Relaxed point defects in AgCdGaS3 (Cm)

Each is one defect in a periodic cell, named by the atoms that it adds and removes. Nearby atoms may have rearranged, and its site needn't be the most stable one. Unless it was free, the lattice is the bulk crystal's, which may come from another functional.

One S vacancy (Ag8Cd8Ga8S23, charge +2), loosely relaxed in r2SCAN+rVV10:
47
Lattice="-2.5884 -7.7448 5.2485 -2.5884 7.7448 5.2485 -10.7061 0 -5.2218" pbc="T T T"
S -11.395 -1.913 -3.741
S -11.397 1.909 -3.744
Cd -8.015 0.001 -3.531
S -8.057 -1.957 -2.031
S -8.062 1.956 -2.027
Ga -10.323 -1.953 -1.785
Ga -10.329 1.951 -1.786
Ga -3.336 -0.003 -1.267
S -10.873 -3.895 -0.604
S -10.861 -0.002 -0.59
S -10.876 3.895 -0.606
Ag -13.271 -0.001 0.002
Ag -13.279 -3.903 0.063
Ag -6.729 -2.081 0.134
Ag -6.722 2.082 0.136
Ag -13.281 3.9 0.062
S -13.973 -1.934 1.444
S -7.312 0 1.439
S -13.974 1.931 1.445
S -7.398 -4.054 1.559
S -7.396 4.054 1.56
Cd -9.898 -3.89 1.74
Cd -9.788 0 1.716
Cd -9.897 3.887 1.735
Cd -3.157 1.96 1.848
Cd -3.154 -1.959 1.855
S -10.649 -1.915 3.106
S -10.65 1.916 3.105
S -3.967 -3.919 3.186
S -3.993 0.001 3.164
S -3.967 3.917 3.186
Ga -6.189 -3.89 3.419
Ga -12.888 -1.979 3.371
Ga -6.232 -0.001 3.371
Ga -12.89 1.979 3.371
Ga -6.188 3.889 3.422
S -13.431 -0.001 4.538
S -6.754 -1.946 4.623
S -6.756 1.943 4.622
S -6.84 -5.82 4.706
S -6.839 5.817 4.712
Ag -9.126 -2.395 4.955
Ag -9.127 2.394 4.955
Ag -15.861 -0.004 5.251
Cd -5.715 -2.002 6.955
Cd -5.716 2.001 6.953
S -6.545 -0.001 8.309

One S vacancy (Ag8Cd8Ga8S23, charge -2), relaxed in r2SCAN+rVV10:
47
Lattice="-2.5884 -7.7448 5.2485 -2.5884 7.7448 5.2485 -10.7061 0 -5.2218" pbc="T T T"
Ag -10.748 0.014 -5.066
S -11.45 -1.953 -3.682
S -11.454 1.964 -3.671
S -8.045 -1.818 -2.157
S -8.055 1.833 -2.147
Ga -10.264 -1.941 -1.79
Ga -10.271 1.956 -1.775
S -10.792 -3.913 -0.572
S -10.798 3.932 -0.566
S -10.834 -0.001 -0.534
Ag -6.622 -2.014 -0.047
Ag -6.613 1.997 -0.046
S -7.308 -3.98 1.447
S -13.906 -2.036 1.417
S -7.299 -0.005 1.438
S -13.91 2.04 1.419
S -7.311 3.972 1.443
Cd -3.258 -1.933 1.674
Cd -3.263 1.923 1.664
Cd -9.81 -3.885 1.848
Cd -9.78 0.005 1.831
Cd -9.811 3.888 1.848
S -4.01 -3.884 3.097
S -4.015 -0.002 3.146
S -4.015 3.872 3.091
S -10.557 -1.926 3.285
S -10.553 1.935 3.285
Ga -6.27 -3.872 3.448
Ga -12.834 -1.902 3.38
Ga -6.274 -0.008 3.427
Ga -12.827 1.918 3.377
Ga -6.274 3.861 3.446
S -6.758 -5.845 4.548
S -13.589 0.011 4.477
S -6.926 -1.928 4.634
S -6.925 1.916 4.629
S -6.759 5.829 4.556
Ag -2.545 -4.009 5.146
Ag -2.553 4.002 5.143
Ag -2.605 0.003 5.267
Ag -9.833 -1.344 6.022
Ag -9.837 1.338 6.034
Cd -12.143 0.014 6.728
Cd -5.708 -1.926 6.924
Cd -5.712 1.912 6.927
Ga -8.677 -0.036 8.069
S -6.335 -0.009 8.41

One S vacancy (Ag8Cd8Ga8S23, charge +1, atomic moments summing to 0.7 μB), loosely relaxed in r2SCAN+rVV10:
47
Lattice="-2.5884 -7.7448 5.2485 -2.5884 7.7448 5.2485 -10.7061 0 -5.2218" pbc="T T T"
S -11.397 -1.897 -3.727
S -11.401 1.886 -3.732
Cd -8.078 0.003 -3.552
S -8.071 -1.939 -2.029
S -8.078 1.944 -2.027
Ga -10.334 -1.95 -1.778
Ga -10.341 1.949 -1.781
Ga -3.029 0 -0.707
S -10.876 -3.901 -0.6
S -10.878 -0.001 -0.572
S -10.88 3.901 -0.603
Ag -6.693 -2.081 0.117
Ag -6.695 2.082 0.116
S -13.962 -1.972 1.431
S -7.298 0 1.43
S -13.963 1.963 1.431
S -7.409 -4.024 1.544
S -7.41 4.026 1.543
Cd -9.893 -3.9 1.749
Cd -9.764 0.004 1.719
Cd -9.894 3.904 1.744
Cd -3.198 -1.963 1.776
Cd -3.202 1.96 1.773
S -10.641 -1.913 3.106
S -10.642 1.92 3.105
S -3.974 -3.901 3.164
S -3.987 -0.001 3.154
S -3.976 3.897 3.164
Ga -6.206 -3.881 3.424
Ga -12.882 -1.985 3.358
Ga -6.222 -0.002 3.373
Ga -12.884 1.985 3.358
Ga -6.208 3.881 3.424
S -13.432 0 4.514
S -6.746 -1.924 4.615
S -6.747 1.922 4.613
S -6.869 -5.705 4.675
S -6.865 5.704 4.678
Ag -9.105 -2.426 4.954
Ag -9.104 2.427 4.954
Ag -2.604 -0.005 5.234
Ag -2.594 -3.958 5.26
Ag -2.597 3.947 5.259
Cd -5.72 -1.99 6.965
Cd -5.722 1.988 6.962
S -6.58 -0.001 8.224
Ag -5.201 -0.008 10.393

One S vacancy (Ag8Cd8Ga8S23, charge -1, atomic moments summing to 0.6 μB), relaxed in r2SCAN+rVV10:
47
Lattice="-2.5884 -7.7448 5.2485 -2.5884 7.7448 5.2485 -10.7061 0 -5.2218" pbc="T T T"
S -11.426 -1.95 -3.721
S -11.433 1.956 -3.724
S -8.017 -1.853 -2.17
S -8.024 1.863 -2.163
Ga -10.257 -1.926 -1.819
Ga -10.266 1.933 -1.821
S -10.785 -3.87 -0.564
S -10.791 3.876 -0.565
S -10.819 0.001 -0.55
Ag -6.628 -1.997 -0.03
Ag -13.298 0.004 0.042
Ag -0.082 0.004 0.039
Ag -6.623 1.985 -0.027
S -7.309 -3.983 1.429
S -7.316 -0.005 1.444
S -7.311 3.978 1.427
S -13.919 -2.003 1.468
S -13.92 2.007 1.47
Cd -3.233 -1.914 1.663
Cd -3.241 1.905 1.656
Cd -9.795 0.004 1.842
Cd -9.801 -3.829 1.854
Cd -9.804 3.832 1.85
S -4 -3.861 3.093
S -4.006 -0.003 3.148
S -4.003 3.853 3.089
S -10.554 -1.911 3.347
S -10.553 1.916 3.348
Ga -6.259 -3.87 3.421
Ga -12.836 -1.923 3.422
Ga -6.266 -0.003 3.423
Ga -12.833 1.927 3.423
Ga -6.262 3.86 3.42
S -6.776 -5.862 4.522
S -6.775 5.847 4.53
S -6.928 -1.935 4.62
S -13.533 0.003 4.576
S -6.931 1.929 4.621
Ag -2.545 -3.951 5.158
Ag -2.553 3.954 5.156
Ag -9.756 -1.344 5.992
Ag -9.764 1.339 5.994
Cd -12.146 0.01 6.814
Cd -5.725 -1.944 6.919
Cd -5.727 1.937 6.92
Ga -8.814 -0.018 8.154
S -6.49 -0.004 8.331

One Ag vacancy (Ag7Cd8Ga8S24, charge -1), relaxed in r2SCAN+rVV10:
47
Lattice="-2.5884 -7.7448 5.2485 -2.5884 7.7448 5.2485 -10.7061 0 -5.2218" pbc="T T T"
S -11.332 -1.732 -3.822
S -11.335 1.734 -3.82
Cd -7.326 0.004 -3.559
S -8.065 -1.926 -2.082
S -8.067 1.931 -2.082
Ga -10.336 -1.932 -1.866
Ga -10.338 1.931 -1.865
S -10.873 -3.878 -0.613
S -10.853 -0.001 -0.567
S -10.875 3.879 -0.615
Ag -6.64 -1.941 0.005
Ag -6.637 1.934 0.005
S -7.359 -3.871 1.495
S -13.993 -1.97 1.478
S -7.348 -0.003 1.494
S -13.993 1.971 1.478
S -7.361 3.861 1.495
Cd -3.067 -1.945 1.743
Cd -3.073 1.932 1.742
Cd -9.861 3.886 1.749
Cd -9.858 -3.881 1.751
Cd -9.834 0.004 1.776
S -3.979 -3.857 3.137
S -3.988 -0.006 3.123
S -3.982 3.848 3.135
S -10.661 -1.939 3.166
S -10.659 1.944 3.169
Ga -6.225 -3.87 3.415
Ga -12.923 -1.88 3.438
Ga -6.225 -0.001 3.417
Ga -12.921 1.882 3.437
Ga -6.228 3.868 3.415
S -6.785 -5.803 4.649
S -13.608 0.002 4.637
S -6.778 -1.934 4.671
S -6.775 1.929 4.672
S -6.785 5.797 4.653
Ag -2.602 0.001 5.248
Ag -2.618 -3.996 5.304
Ag -9.234 -1.934 5.269
Ag -9.229 1.923 5.27
Ag -2.625 3.997 5.299
S -9.975 -0.005 6.753
Cd -5.77 -1.875 7.072
Cd -5.768 1.863 7.076
Ga -8.788 -0.004 8.648
S -6.542 -0.007 8.558

One Cd vacancy (Ag8Cd7Ga8S24, charge -2), relaxed in r2SCAN+rVV10:
47
Lattice="-2.5884 -7.7448 5.2485 -2.5884 7.7448 5.2485 -10.7061 0 -5.2218" pbc="T T T"
S -11.41 -1.905 -3.717
S -11.411 1.917 -3.718
S -8.052 -1.681 -2.223
S -8.053 1.689 -2.227
Ga -10.209 -1.935 -1.808
Ga -10.209 1.941 -1.809
S -10.819 -3.887 -0.588
S -10.875 0.004 -0.563
S -10.816 3.894 -0.59
Ag -6.741 -1.941 -0.132
Ag -6.746 1.945 -0.135
Ag -13.254 -3.918 0.036
Ag -13.254 3.928 0.037
S -7.348 -3.85 1.457
S -13.99 -1.958 1.508
S -7.33 0.002 1.468
S -13.988 1.966 1.508
S -7.348 3.854 1.456
Cd -3.177 -1.94 1.737
Cd -3.178 1.947 1.737
Cd -9.846 -4.053 1.828
Cd -9.822 0.006 1.778
Cd -9.846 4.063 1.829
S -10.617 -1.985 3.12
S -4.012 0.004 3.145
S -10.616 1.994 3.122
S -4.007 -3.865 3.16
S -4.007 3.872 3.16
Ga -6.271 -3.873 3.397
Ga -6.264 0.002 3.409
Ga -6.271 3.877 3.396
Ga -12.872 -1.857 3.461
Ga -12.871 1.867 3.463
S -6.808 -5.796 4.644
S -6.806 5.8 4.644
S -6.832 -1.93 4.658
S -6.832 1.934 4.659
S -13.284 0.004 4.754
Ag -9.312 -1.773 5.331
Ag -15.709 0.007 5.297
Ag -2.604 0.004 5.265
Ag -9.309 1.776 5.334
S -10.206 0.001 6.838
Cd -5.769 -1.914 7.018
Cd -5.766 1.922 7.018
S -6.583 0.004 8.453
Ga -8.873 0.003 8.555

One Cd vacancy (Ag8Cd7Ga8S24, charge -1, atomic moments summing to 0.8 μB), relaxed in r2SCAN+rVV10:
47
Lattice="-2.5884 -7.7448 5.2485 -2.5884 7.7448 5.2485 -10.7061 0 -5.2218" pbc="T T T"
S -11.392 -1.904 -3.732
S -11.394 1.906 -3.734
S -8.033 -1.678 -2.212
S -8.036 1.697 -2.216
Ga -10.205 -1.923 -1.813
Ga -10.208 1.941 -1.814
S -10.813 -3.876 -0.598
S -10.87 0.009 -0.577
S -10.808 3.901 -0.603
Ag -6.805 -1.965 -0.079
Ag -6.819 1.959 -0.078
Ag -13.25 -3.925 0.038
Ag -13.249 3.927 0.034
S -7.343 -3.905 1.449
S -7.341 3.907 1.446
S -13.978 -1.96 1.496
S -7.32 -0.001 1.464
S -13.977 1.972 1.497
Cd -3.16 -1.945 1.738
Cd -3.162 1.938 1.734
Cd -9.867 -4.039 1.809
Cd -9.829 0.01 1.759
Cd -9.868 4.058 1.809
S -10.603 -1.975 3.123
S -3.996 -0.001 3.146
S -10.605 1.994 3.124
S -3.998 -3.871 3.157
S -3.997 3.868 3.154
Ga -6.252 -3.885 3.409
Ga -6.24 0.001 3.413
Ga -6.251 3.887 3.408
Ga -12.87 -1.844 3.452
Ga -12.873 1.874 3.459
S -6.838 -5.8 4.646
S -6.845 -1.934 4.643
S -6.846 1.937 4.642
S -6.832 5.802 4.647
S -13.274 0.012 4.75
Ag -15.706 -0.003 5.289
Ag -2.602 0.004 5.272
Ag -9.341 -1.744 5.356
Ag -9.34 1.743 5.359
S -10.223 -0.002 6.856
Cd -5.756 -1.921 7.009
Cd -5.755 1.92 7.008
S -6.587 0.001 8.438
Ga -8.865 0.003 8.598

One Ga vacancy (Ag8Cd8Ga7S24, charge -3), relaxed in r2SCAN+rVV10:
47
Lattice="-2.5884 -7.7448 5.2485 -2.5884 7.7448 5.2485 -10.7061 0 -5.2218" pbc="T T T"
S -11.436 -1.878 -3.729
S -11.436 1.87 -3.729
S -8.074 -1.877 -2.091
S -8.073 1.873 -2.093
Ga -10.308 -1.931 -1.829
Ga -10.308 1.927 -1.829
S -10.842 -3.892 -0.576
S -10.839 3.885 -0.574
S -10.873 -0.003 -0.547
Ag -6.56 -1.98 -0.017
Ag -6.565 1.984 -0.019
S -7.324 -3.863 1.487
S -7.318 0.002 1.458
S -7.323 3.866 1.487
Cd -3.274 -1.997 1.627
Cd -3.274 1.998 1.63
Cd -9.777 -3.937 1.804
Cd -9.776 -0.002 1.796
Cd -9.775 3.93 1.809
S -10.641 -1.962 3.148
S -3.982 -0.001 3.085
S -3.997 -3.856 3.156
S -10.639 1.956 3.152
S -3.994 3.858 3.157
Ga -12.894 -1.927 3.402
Ga -6.229 0 3.421
Ga -12.892 1.921 3.401
Ga -6.269 -3.885 3.486
Ga -6.266 3.885 3.485
S -6.781 -5.748 4.599
S -13.456 -0.003 4.644
S -6.779 5.75 4.596
S -6.802 -1.896 4.653
S -6.796 1.897 4.654
Ag -2.656 -0.002 5.232
Ag -2.601 -3.96 5.251
Ag -9.295 -1.735 5.325
Ag -9.277 1.745 5.33
Ag -2.597 3.952 5.252
S -3.306 -1.979 6.704
S -3.307 1.973 6.705
Cd -12.189 -0.004 6.945
S -9.808 0.004 6.966
Cd -5.831 -1.812 7.093
Cd -5.83 1.812 7.099
S -6.797 -0.001 8.388
Ag -5.269 -0.003 10.301

One Ga vacancy (Ag8Cd8Ga7S24, charge -2, atomic moments summing to 0.7 μB), relaxed in r2SCAN+rVV10:
47
Lattice="-2.5884 -7.7448 5.2485 -2.5884 7.7448 5.2485 -10.7061 0 -5.2218" pbc="T T T"
S -11.425 -1.879 -3.754
S -8.064 -1.892 -2.076
S -8.065 1.912 -2.071
Ga -10.313 -1.928 -1.847
Ga -10.315 1.932 -1.847
S -10.839 -3.884 -0.587
S -10.875 0.002 -0.574
S -10.839 3.886 -0.587
Ag -6.588 -2.021 0.038
Ag -6.582 2.035 0.045
S -7.312 0.007 1.441
S -7.316 -3.975 1.47
S -13.995 -1.979 1.479
S -0.723 1.872 1.469
S -13.991 1.973 1.482
S -7.32 3.98 1.479
Cd -3.254 -1.985 1.634
Cd -3.261 1.975 1.623
Cd -9.793 -3.913 1.784
Cd -9.783 0.008 1.753
Cd -9.8 3.927 1.787
S -3.994 -3.863 3.142
S -3.981 -0.002 3.092
S -3.998 3.85 3.138
S -10.616 -1.938 3.154
S -10.611 1.951 3.161
Ga -12.884 -1.925 3.401
Ga -6.223 0 3.408
Ga -12.878 1.928 3.404
Ga -6.25 -3.915 3.492
Ga -6.253 3.909 3.505
S -6.81 -5.765 4.596
S -6.81 -1.908 4.628
S -6.821 1.9 4.632
S -6.807 5.755 4.615
S -13.433 0.001 4.651
Ag -2.598 -3.953 5.238
Ag -2.65 -0.003 5.233
Ag -2.6 3.942 5.235
Ag -9.292 -1.701 5.365
Ag -9.314 1.667 5.386
Cd -12.28 0.016 6.995
S -9.841 -0.031 7.035
Cd -5.806 -1.822 7.083
Cd -5.801 1.813 7.084
S -6.779 -0.004 8.365
Ag -5.256 0 10.292

One interstitial S atom (Ag8Cd8Ga8S25, charge -2), loosely relaxed in r2SCAN+rVV10:
49
Lattice="-2.5884 -7.7448 5.2485 -2.5884 7.7448 5.2485 -10.7061 0 -5.2218" pbc="T T T"
S -7.992 1.743 -2.237
Ga -10.265 1.608 -2.062
Ga -10.261 -1.937 -1.787
S -8.018 -1.924 -1.647
S -10.695 3.369 -0.879
S -10.954 -3.786 -0.604
S -10.964 -0.084 -0.615
Ag -13.099 4.006 -0.255
Ag -6.772 1.884 -0.049
Ag -6.498 -1.941 0.329
S -11.202 5.799 0.522
S -0.706 1.669 1.238
S -7.32 3.875 1.438
S -7.45 -3.918 1.564
S -0.855 -1.966 1.583
S -13.981 -1.95 1.607
S -7.45 0.04 1.564
Cd -9.828 7.59 1.608
Cd -9.983 0.051 1.742
Cd -9.815 4.05 1.665
Cd -9.983 -3.908 1.76
Cd -3.113 1.881 1.78
Cd -3.272 -1.934 1.905
S -10.599 2.123 3.02
S -10.727 -1.923 3.146
S -4.021 3.868 3.053
S -4.079 -3.915 3.233
S -4.081 0.043 3.233
Ga -12.87 2.26 3.192
Ga -6.263 3.878 3.388
Ga -6.323 -3.934 3.46
Ga -6.325 0.058 3.46
Ga -12.986 -1.932 3.659
S -13.352 0.496 4.353
S -6.823 -1.939 4.64
S -6.857 -5.873 4.694
S -6.862 1.998 4.692
S -6.751 5.808 4.666
Ag -9.268 -1.938 5.17
Ag -9.367 1.973 5.202
Ag -2.659 -3.917 5.381
Ag -2.669 0.023 5.391
S -3.295 2.194 6.48
S -9.914 -0.013 6.688
Cd -5.742 -1.936 6.947
Cd -5.703 1.998 7.021
S -6.613 0.01 8.292
Ga -8.853 -0.007 8.636
Ag -5.059 -0.229 10.255

One interstitial S atom (Ag8Cd8Ga8S25, charge -1, atomic moments summing to 0.8 μB), loosely relaxed in r2SCAN+rVV10:
49
Lattice="-2.5884 -7.7448 5.2485 -2.5884 7.7448 5.2485 -10.7061 0 -5.2218" pbc="T T T"
Ag -10.648 0.032 -5.089
S -11.349 1.913 -3.73
S -8.127 -1.946 -2.187
S -7.891 1.794 -2.13
Ga -10.384 -1.939 -1.819
Ga -10.123 1.69 -1.848
S -10.547 3.504 -0.668
S -12.4 5.699 -0.728
S -10.818 -3.783 -0.511
S -10.788 -0.078 -0.531
Ag -13.079 3.431 -0.156
Ag -6.711 -1.928 -0.097
Ag -13.225 0.227 -0.072
Ag -13.269 -3.927 -0.003
Ag -6.702 1.872 0.099
S -13.861 -1.839 1.245
S -7.416 -3.774 1.549
S -7.402 -0.068 1.537
S -7.335 3.899 1.452
S -0.959 -1.941 1.628
S -13.997 2.001 1.568
Cd -3.145 1.875 1.675
Cd -9.815 3.892 1.672
Cd -3.397 -1.932 1.827
Cd -9.904 -3.837 1.89
Cd -9.883 -0.023 1.876
S -4.052 3.765 3.07
S -4.069 -3.911 3.192
S -10.791 -1.917 3.248
S -4.068 0.058 3.169
S -10.539 2.033 3.171
Ga -13.095 -1.812 3.369
Ga -12.77 2.172 3.438
Ga -6.266 3.855 3.388
Ga -6.305 -3.84 3.476
Ga -6.302 -0.013 3.471
S -6.862 -5.83 4.636
S -13.288 0.36 4.621
S -6.82 5.804 4.629
S -6.859 1.956 4.659
S -6.727 -1.925 4.774
Ag -9.176 -1.959 5.184
Ag -9.289 2.039 5.371
S -9.874 -0.032 6.68
Cd -12.346 -0.086 6.893
Cd -5.786 1.97 6.981
Cd -5.561 -1.931 7.241
S -6.615 0.078 8.413
Ga -8.842 0.004 8.638

One interstitial Ag atom (Ag9Cd8Ga8S24, charge +1), relaxed in r2SCAN+rVV10:
49
Lattice="-2.5884 -7.7448 5.2485 -2.5884 7.7448 5.2485 -10.7061 0 -5.2218" pbc="T T T"
S -11.358 -1.956 -3.704
S -11.475 1.564 -3.603
Cd -7.152 0.036 -3.377
S -7.98 -1.936 -2.071
S -8.069 1.916 -1.983
Ga -10.205 -1.919 -1.801
Ga -10.292 1.855 -1.699
S -10.847 3.869 -0.567
S -10.688 -3.878 -0.546
S -10.777 -0.072 -0.471
Ag -13.194 0.123 -0.057
Ag -6.622 -2.027 0.045
Ag -6.633 1.922 0.1
Ag -13.263 3.867 0.069
S -7.469 -3.871 1.529
S -7.297 -0.061 1.489
S -13.942 1.942 1.541
S -7.326 3.871 1.518
S -14.065 -1.582 1.643
Cd -3.135 -1.839 1.694
Cd -3.305 1.914 1.815
Cd -9.802 3.869 1.774
Cd -9.915 -3.878 1.905
Cd -9.741 -0.038 1.871
S -4.178 -3.874 2.818
S -4.006 -0.044 3.212
S -10.565 1.932 3.183
S -4.002 3.872 3.225
S -10.658 -1.922 3.259
Ga -6.358 -3.872 3.444
Ga -6.253 -0.031 3.435
Ga -12.792 1.911 3.445
Ga -12.88 -1.861 3.549
Ga -6.254 3.873 3.457
Ag -2.286 -3.871 4.193
S -6.797 1.909 4.642
S -6.801 5.836 4.642
S -6.802 -5.799 4.688
S -6.806 -1.949 4.691
S -13.366 0.063 4.777
Ag -15.782 -0.147 5.19
Ag -9.231 -1.925 5.343
Ag -9.203 2.03 5.299
Ag -3.442 -3.881 6.631
S -9.885 0.06 6.734
Cd -5.718 1.838 6.942
Cd -5.894 -1.913 7.065
S -6.594 0.045 8.461
Ga -8.84 0.028 8.68

One interstitial Cd atom (Ag8Cd9Ga8S24, charge +2), relaxed in r2SCAN+rVV10:
49
Lattice="-2.5884 -7.7448 5.2485 -2.5884 7.7448 5.2485 -10.7061 0 -5.2218" pbc="T T T"
S -11.452 -1.94 -3.7
S -11.461 1.933 -3.688
Cd -7.374 -0.038 -3.406
S -8.114 -1.937 -1.951
S -8.145 1.892 -1.979
Ga -10.368 -1.939 -1.773
Ga -10.399 1.938 -1.753
Ga -3.684 -0.034 -1.724
S -10.955 -3.87 -0.554
S -10.959 -0.01 -0.558
S -10.923 3.865 -0.5
Ag -6.629 2.082 -0.034
Ag -6.691 -1.919 0.107
Ag -0.064 -0.001 0.077
S -7.386 -4.094 1.567
S -14.026 -1.945 1.569
S -7.399 0.223 1.575
S -7.429 3.837 1.591
Cd -10.022 -4.044 1.752
Cd -3.207 -1.936 1.833
Cd -10.037 0.154 1.755
Cd -3.204 1.927 1.89
Cd -9.952 3.909 1.85
Ag -8.245 -1.942 2.435
S -10.742 -1.943 3.235
S -4.029 -0.018 3.246
S -4.049 3.871 3.239
S -4.027 -3.852 3.251
S -10.732 1.976 3.266
Ga -6.235 -3.993 3.512
Ga -13.035 -1.94 3.541
Ga -6.237 0.12 3.515
Ga -12.985 1.935 3.49
Ga -6.271 3.905 3.528
S -13.516 0.006 4.74
S -6.865 5.809 4.745
S -6.807 -5.86 4.77
S -6.832 -1.934 4.764
S -6.81 1.988 4.772
Ag -9.221 1.775 5.21
Ag -2.649 -3.891 5.343
Ag -2.659 -0.002 5.342
Ag -2.645 3.862 5.331
Cd -9.375 -1.936 5.433
S -10.024 0.031 6.84
S -3.343 1.928 6.778
Cd -5.791 1.95 7.139
Cd -5.762 -1.937 7.169
S -6.64 0.003 8.481

One interstitial Ga atom (Ag8Cd8Ga9S24, charge +3), loosely relaxed in r2SCAN+rVV10:
49
Lattice="-2.5884 -7.7448 5.2485 -2.5884 7.7448 5.2485 -10.7061 0 -5.2218" pbc="T T T"
S -11.363 -1.87 -3.766
Cd -7.115 -0.009 -3.457
S -8.005 -1.91 -2.087
S -7.989 1.936 -2.115
Ga -10.237 -1.978 -1.84
Ga -10.153 1.746 -1.736
S -10.825 -3.876 -0.61
S -10.784 3.868 -0.604
S -10.811 -0.097 -0.537
Ag -13.229 -3.87 -0.013
Ag -6.557 -1.95 -0.026
Ag -13.228 0.074 -0.026
Ag -6.64 1.924 -0.003
Ag -13.318 3.874 0.102
S -7.298 -3.876 1.404
S -7.266 -0.012 1.421
S -13.953 1.87 1.482
S -7.261 3.869 1.457
Cd -3.528 1.694 1.598
S -0.838 1.981 1.644
Cd -9.758 -3.881 1.717
Cd -3.139 -1.988 1.742
Cd -9.705 -0.004 1.792
Cd -9.698 3.866 1.959
Ga -1.511 3.869 2.725
S -3.869 3.872 2.989
S -10.573 -1.951 3.134
S -3.956 -3.872 3.18
S -3.977 -0.098 3.203
S -10.593 1.898 3.161
Ga -6.203 -3.872 3.32
Ga -6.232 -0.004 3.37
Ga -12.825 1.97 3.408
Ga -6.295 3.873 3.447
Ga -12.736 -1.759 3.515
S -6.841 -5.798 4.517
S -6.837 -1.947 4.521
S -6.714 1.938 4.63
S -6.713 5.807 4.63
S -13.394 0.086 4.71
Ag -9.224 -1.933 5.247
Ag -15.81 -0.072 5.225
Ag -9.146 1.941 5.224
S -9.853 0.004 6.669
Cd -6.114 -1.693 6.85
S -3.422 -1.989 6.895
Cd -5.728 1.988 6.991
S -6.564 0.099 8.455
Ga -8.819 0.005 8.618

One interstitial Ga atom (Ag8Cd8Ga9S24, charge +1), loosely relaxed in r2SCAN+rVV10:
49
Lattice="-2.5884 -7.7448 5.2485 -2.5884 7.7448 5.2485 -10.7061 0 -5.2218" pbc="T T T"
S -11.413 -1.928 -3.744
S -11.442 2.117 -3.632
Cd -7.152 0.01 -3.412
S -8.016 -1.942 -2.088
S -8.015 1.946 -2.081
Ga -10.243 -1.938 -1.82
Ga -10.239 1.898 -1.766
S -10.814 -3.85 -0.599
S -10.814 -0.035 -0.591
S -10.787 3.78 -0.506
Ag -13.234 -3.849 -0.039
Ag -6.632 -1.945 0.027
Ag -13.236 -0.068 -0.042
Ag -6.626 1.937 0.015
Ag -13.219 -7.329 0.125
Ag -13.292 3.514 0.163
S -7.352 -3.889 1.458
S -13.994 -1.952 1.46
S -7.354 0.003 1.455
S -7.292 3.874 1.486
S -14.01 1.729 1.609
Cd -3.216 1.924 1.749
Cd -9.825 -3.855 1.772
Cd -3.216 -1.932 1.76
Cd -9.826 -0.027 1.781
Cd -9.747 3.85 1.827
S -3.995 -3.876 3.151
S -10.685 -1.945 3.173
S -4.001 0.007 3.153
S -10.589 1.92 3.18
S -3.989 3.89 3.155
Ga -6.246 -3.901 3.374
Ga -12.923 -1.953 3.431
Ga -6.25 0.025 3.372
Ga -6.245 3.881 3.431
Ga -12.814 1.962 3.478
Ga -2.27 5.821 4.287
S -6.849 -1.938 4.548
S -6.782 -5.812 4.644
S -6.775 1.938 4.646
S -13.347 0.076 4.737
S -6.79 5.81 4.659
Ag -9.26 -1.953 5.237
Ag -9.199 1.917 5.28
S -9.877 -0.024 6.731
Cd -5.816 -1.929 6.803
Cd -5.784 1.958 6.993
S -6.572 -0.004 8.403
Ga -8.827 -0.006 8.677

One interstitial Ga atom (Ag8Cd8Ga9S24, charge +2, atomic moments summing to 0.8 μB), loosely relaxed in r2SCAN+rVV10:
49
Lattice="-2.5884 -7.7448 5.2485 -2.5884 7.7448 5.2485 -10.7061 0 -5.2218" pbc="T T T"
Ag -10.595 0.122 -5.011
S -11.297 2.083 -3.739
Cd -7.146 -0.004 -3.375
S -8.049 -1.944 -2.063
S -8.017 1.944 -2.058
Ga -10.277 -1.942 -1.797
Ga -3.664 -0.009 -1.752
Ga -10.249 1.894 -1.772
S -10.915 -3.861 -0.596
S -10.922 -0.031 -0.593
S -10.738 3.836 -0.511
Ag -6.557 2.06 -0.031
Ag -6.656 -1.934 0.053
Ag -13.167 3.722 0.238
S -7.31 -3.973 1.375
S -7.311 0.104 1.374
S -0.744 -1.952 1.502
S -13.891 1.767 1.509
S -7.267 3.906 1.529
Cd -9.781 -3.935 1.714
Cd -9.781 0.043 1.712
Cd -3.242 -1.929 1.825
Cd -3.049 1.92 1.767
Cd -9.734 3.858 1.876
S -10.584 -1.945 3.077
S -3.962 3.929 3.129
S -3.949 -3.913 3.195
S -3.952 0.054 3.192
S -10.603 1.911 3.191
Ga -6.208 -3.979 3.288
Ga -6.212 0.11 3.29
Ga -12.753 -1.938 3.504
Ga -12.835 1.955 3.471
Ga -6.253 3.887 3.499
Ga -2.415 5.795 3.905
S -6.9 -1.936 4.287
S -6.719 -5.803 4.683
S -13.333 0.022 4.741
S -6.717 1.935 4.685
S -6.78 5.812 4.712
Ag -9.25 -1.939 5.238
Ag -9.144 1.811 5.22
Ag -2.636 -3.559 5.342
Ag -2.647 -0.334 5.337
Cd -6.411 -1.914 6.623
S -9.857 -0.037 6.775
Cd -5.638 1.965 7.021
S -3.633 -1.946 7.083
S -6.55 -0.038 8.39

S in place of one Ag atom (Ag7Cd8Ga8S25, charge +1), relaxed in r2SCAN+rVV10:
48
Lattice="-2.5884 -7.7448 5.2485 -2.5884 7.7448 5.2485 -10.7061 0 -5.2218" pbc="T T T"
S -10.77 -0.009 -4.296
S -8.062 -1.925 -2.108
S -8.061 1.91 -2.107
Ga -10.248 -1.955 -1.64
Ga -10.248 1.941 -1.643
S -10.866 -3.933 -0.586
S -10.868 3.926 -0.595
S -10.879 -0.005 -0.5
Ag -6.616 -1.933 -0.03
Ag -6.613 1.923 -0.028
S -7.285 -3.885 1.42
S -13.959 -2.076 1.415
S -7.3 -0.004 1.449
S -13.955 2.076 1.416
S -7.288 3.88 1.418
S -0.83 -1.81 1.65
S -0.828 1.795 1.649
Cd -3.492 -1.929 1.674
Cd -3.495 1.934 1.674
Cd -9.754 3.91 1.738
Cd -9.748 -3.92 1.75
Cd -9.76 0.001 1.829
S -3.948 -3.903 3.132
S -10.591 -1.988 3.111
S -10.591 1.987 3.116
S -3.955 3.903 3.132
S -3.983 0.002 3.179
Ga -12.829 -1.928 3.34
Ga -12.829 1.924 3.344
Ga -6.209 -3.864 3.363
Ga -6.246 -0.001 3.404
Ga -6.216 3.868 3.363
S -6.785 -5.823 4.528
S -13.429 -0.003 4.473
S -6.786 5.828 4.527
S -6.778 -1.95 4.608
S -6.779 1.948 4.605
Ag -9.208 -1.887 5.221
Ag -9.207 1.879 5.227
Ag -2.625 -4.084 5.291
Ag -2.651 0.001 5.347
Ag -2.618 4.084 5.287
S -10.031 -0.004 6.665
Cd -12.541 -0.007 6.878
Cd -5.748 -1.888 6.955
Cd -5.745 1.89 6.95
S -6.547 0.004 8.362
Ga -8.778 0.002 8.495
